Relaxed structures from a DFT study of the reaction N (adatom) + Si (top layer) → N (top layer) + Si (adatom) (incorporation of an adatom) on clean Si(001)-2×1

They can include metastable forms and reference structures, such as a clean host or a free molecule. Learned potentials proposed many of the starting structures, and made any amorphous part.

A slab (H32NSi112, net moment 1 μB), relaxed in r2SCAN+rVV10 with the first 64 atoms held:
145
Lattice="15.3748 0 0 0 15.3748 0 0 0 22.5" pbc="T T F"
H 1.922 0.789 6
H 5.766 0.789 6
H 9.609 0.789 6
H 13.453 0.789 6
H 1.922 3.055 6
H 5.766 3.055 6
H 9.609 3.055 6
H 13.453 3.055 6
H 1.922 4.633 6
H 5.766 4.633 6
H 9.609 4.633 6
H 13.453 4.633 6
H 1.922 6.899 6
H 5.766 6.899 6
H 9.609 6.899 6
H 13.453 6.899 6
H 1.922 8.476 6
H 5.766 8.476 6
H 9.609 8.476 6
H 13.453 8.476 6
H 1.922 10.742 6
H 5.766 10.742 6
H 9.609 10.742 6
H 13.453 10.742 6
H 1.922 12.32 6
H 5.766 12.32 6
H 9.609 12.32 6
H 13.453 12.32 6
H 1.922 14.586 6
H 5.766 14.586 6
H 9.609 14.586 6
H 13.453 14.586 6
Si 1.922 1.922 6.968
Si 5.766 1.922 6.968
Si 9.609 1.922 6.968
Si 13.453 1.922 6.968
Si 1.922 5.766 6.968
Si 5.766 5.766 6.968
Si 9.609 5.766 6.968
Si 13.453 5.766 6.968
Si 1.922 9.609 6.968
Si 5.766 9.609 6.968
Si 9.609 9.609 6.968
Si 13.453 9.609 6.968
Si 1.922 13.453 6.968
Si 5.766 13.453 6.968
Si 9.609 13.453 6.968
Si 13.453 13.453 6.968
Si 0 1.922 8.327
Si 3.844 1.922 8.327
Si 7.687 1.922 8.327
Si 11.531 1.922 8.327
Si 0 5.766 8.327
Si 3.844 5.766 8.327
Si 7.687 5.766 8.327
Si 11.531 5.766 8.327
Si 0 9.609 8.327
Si 3.844 9.609 8.327
Si 7.687 9.609 8.327
Si 11.531 9.609 8.327
Si 0 13.453 8.327
Si 3.844 13.453 8.327
Si 7.687 13.453 8.327
Si 11.531 13.453 8.327
Si 7.655 7.675 9.642
Si 3.865 -0.001 9.701
Si 11.544 0.001 9.699
Si 7.647 3.844 9.683
Si 11.589 3.839 9.671
Si 3.909 3.859 9.704
Si 15.362 3.855 9.703
Si 3.849 7.687 9.661
Si 11.571 7.688 9.659
Si 15.328 7.688 9.688
Si 3.886 11.515 9.705
Si 7.663 11.542 9.662
Si 11.584 11.538 9.669
Si 15.337 11.528 9.693
Si 7.627 15.371 9.699
Si 15.332 15.369 9.704
Si 9.624 3.783 10.906
Si 9.606 7.685 10.891
Si 9.623 11.592 10.907
Si 1.957 3.87 10.984
Si 5.76 7.645 11.041
Si 1.909 7.704 10.959
Si 1.916 11.534 10.975
Si 1.914 15.356 10.99
Si 9.577 15.373 10.975
Si 13.459 3.844 11.142
Si 13.43 7.698 11.131
Si 5.815 11.529 11.13
Si 13.442 11.543 11.144
Si 5.799 3.868 11.189
Si 5.739 15.36 11.173
Si 13.43 15.373 11.152
Si 9.631 5.721 12.15
Si 9.617 9.651 12.146
Si 1.937 1.93 12.292
Si 9.596 1.92 12.296
Si 2.002 5.815 12.32
Si 1.855 9.604 12.312
Si 1.898 13.43 12.335
Si 9.589 13.454 12.3
Si 5.871 9.528 12.413
Si 13.375 5.784 12.532
Si 13.364 9.605 12.54
Si 5.771 1.928 12.574
Si 13.441 1.931 12.558
Si 5.792 5.842 12.584
Si 5.748 13.414 12.59
Si 13.448 13.457 12.569
Si 3.848 9.578 13.574
Si 0.046 5.793 13.748
Si 7.907 6.076 13.7
Si 7.89 9.298 13.695
Si 0.104 1.85 13.804
Si 7.797 1.907 13.828
Si 3.743 2.017 13.824
Si 11.412 2.031 13.811
Si 11.323 5.68 13.779
Si 11.31 9.705 13.77
Si 15.353 9.808 13.817
Si 11.411 13.34 13.808
Si 0.1 13.442 13.824
Si 7.784 13.463 13.825
Si 3.775 5.796 13.9
Si 3.726 13.287 13.89
N 8.534 7.689 14.263
Si 1.066 3.85 14.542
Si 10.319 7.694 14.466
Si 0.873 7.811 14.508
Si 10.534 15.37 14.529
Si 8.665 3.999 14.599
Si 8.645 11.372 14.591
Si 2.84 15.352 14.567
Si 3.163 7.818 15.042
Si 2.852 11.344 15.013
Si 0.62 15.356 15.149
Si 3.269 3.877 15.241
Si 10.893 3.87 15.244
Si 10.873 11.504 15.241
Si 8.32 15.372 15.209
Si 0.485 11.589 15.256
Si 4.301 9.733 15.918

A slab (H32NSi112, net moment 1 μB), relaxed in r2SCAN+rVV10 with the first 64 atoms held:
145
Lattice="15.3748 0 0 0 15.3748 0 0 0 22.5" pbc="T T F"
H 1.922 0.789 6
H 5.766 0.789 6
H 9.609 0.789 6
H 13.453 0.789 6
H 1.922 3.055 6
H 5.766 3.055 6
H 9.609 3.055 6
H 13.453 3.055 6
H 1.922 4.633 6
H 5.766 4.633 6
H 9.609 4.633 6
H 13.453 4.633 6
H 1.922 6.899 6
H 5.766 6.899 6
H 9.609 6.899 6
H 13.453 6.899 6
H 1.922 8.476 6
H 5.766 8.476 6
H 9.609 8.476 6
H 13.453 8.476 6
H 1.922 10.742 6
H 5.766 10.742 6
H 9.609 10.742 6
H 13.453 10.742 6
H 1.922 12.32 6
H 5.766 12.32 6
H 9.609 12.32 6
H 13.453 12.32 6
H 1.922 14.586 6
H 5.766 14.586 6
H 9.609 14.586 6
H 13.453 14.586 6
Si 1.922 1.922 6.968
Si 5.766 1.922 6.968
Si 9.609 1.922 6.968
Si 13.453 1.922 6.968
Si 1.922 5.766 6.968
Si 5.766 5.766 6.968
Si 9.609 5.766 6.968
Si 13.453 5.766 6.968
Si 1.922 9.609 6.968
Si 5.766 9.609 6.968
Si 9.609 9.609 6.968
Si 13.453 9.609 6.968
Si 1.922 13.453 6.968
Si 5.766 13.453 6.968
Si 9.609 13.453 6.968
Si 13.453 13.453 6.968
Si 0 1.922 8.327
Si 3.844 1.922 8.327
Si 7.687 1.922 8.327
Si 11.531 1.922 8.327
Si 0 5.766 8.327
Si 3.844 5.766 8.327
Si 7.687 5.766 8.327
Si 11.531 5.766 8.327
Si 0 9.609 8.327
Si 3.844 9.609 8.327
Si 7.687 9.609 8.327
Si 11.531 9.609 8.327
Si 0 13.453 8.327
Si 3.844 13.453 8.327
Si 7.687 13.453 8.327
Si 11.531 13.453 8.327
Si 7.647 7.675 9.645
Si 11.542 0.001 9.696
Si 7.644 3.845 9.686
Si 11.592 3.839 9.674
Si 3.907 3.857 9.706
Si 15.364 3.854 9.706
Si 3.84 7.686 9.667
Si 11.564 7.685 9.658
Si 15.32 7.687 9.687
Si 3.896 11.521 9.697
Si 7.669 11.543 9.659
Si 11.591 11.538 9.671
Si 15.346 11.53 9.692
Si 3.869 15.372 9.698
Si 7.631 15.373 9.697
Si 15.331 15.368 9.702
Si 9.624 3.785 10.906
Si 9.6 7.684 10.891
Si 9.627 11.591 10.905
Si 9.579 0.001 10.977
Si 1.958 3.872 10.989
Si 5.751 7.648 11.047
Si 1.894 7.688 10.964
Si 1.933 11.531 10.965
Si 1.916 15.357 10.984
Si 13.426 0.001 11.146
Si 13.464 3.844 11.15
Si 13.419 7.683 11.127
Si 5.821 11.533 11.124
Si 13.454 11.535 11.147
Si 5.795 3.877 11.194
Si 5.745 15.371 11.168
Si 9.613 9.651 12.146
Si 9.623 5.721 12.152
Si 1.932 1.925 12.285
Si 9.597 1.922 12.297
Si 1.973 5.804 12.335
Si 1.853 9.61 12.281
Si 1.92 13.425 12.33
Si 9.595 13.454 12.297
Si 5.864 9.539 12.412
Si 13.39 5.78 12.55
Si 13.357 9.59 12.532
Si 5.769 1.934 12.576
Si 13.445 1.924 12.562
Si 5.77 5.85 12.599
Si 5.771 13.425 12.575
Si 13.435 13.457 12.559
Si 3.831 9.575 13.559
Si 7.895 6.077 13.701
Si 7.884 9.301 13.695
Si 0.109 1.823 13.806
Si 7.796 1.911 13.828
Si 3.738 2.028 13.825
Si 11.414 2.034 13.813
Si 11.324 5.679 13.776
Si 0.059 5.798 13.773
Si 0.002 9.611 13.76
Si 11.309 9.703 13.768
Si 11.409 13.34 13.812
Si 0.092 13.528 13.807
Si 7.795 13.464 13.825
Si 3.743 5.808 13.914
Si 3.76 13.32 13.875
N 8.529 7.691 14.261
Si 10.314 7.691 14.439
Si 10.536 0 14.53
Si 1.021 3.832 14.551
Si 8.662 4.002 14.599
Si 8.647 11.371 14.591
Si 2.84 15.366 14.571
Si 0.708 7.719 14.924
Si 0.653 11.534 14.89
Si 3.074 7.826 15.034
Si 3.014 11.349 15.016
Si 8.323 0 15.208
Si 3.23 3.877 15.245
Si 10.89 3.873 15.246
Si 10.877 11.501 15.247
Si 0.619 15.367 15.221
Si 4.342 9.622 15.917
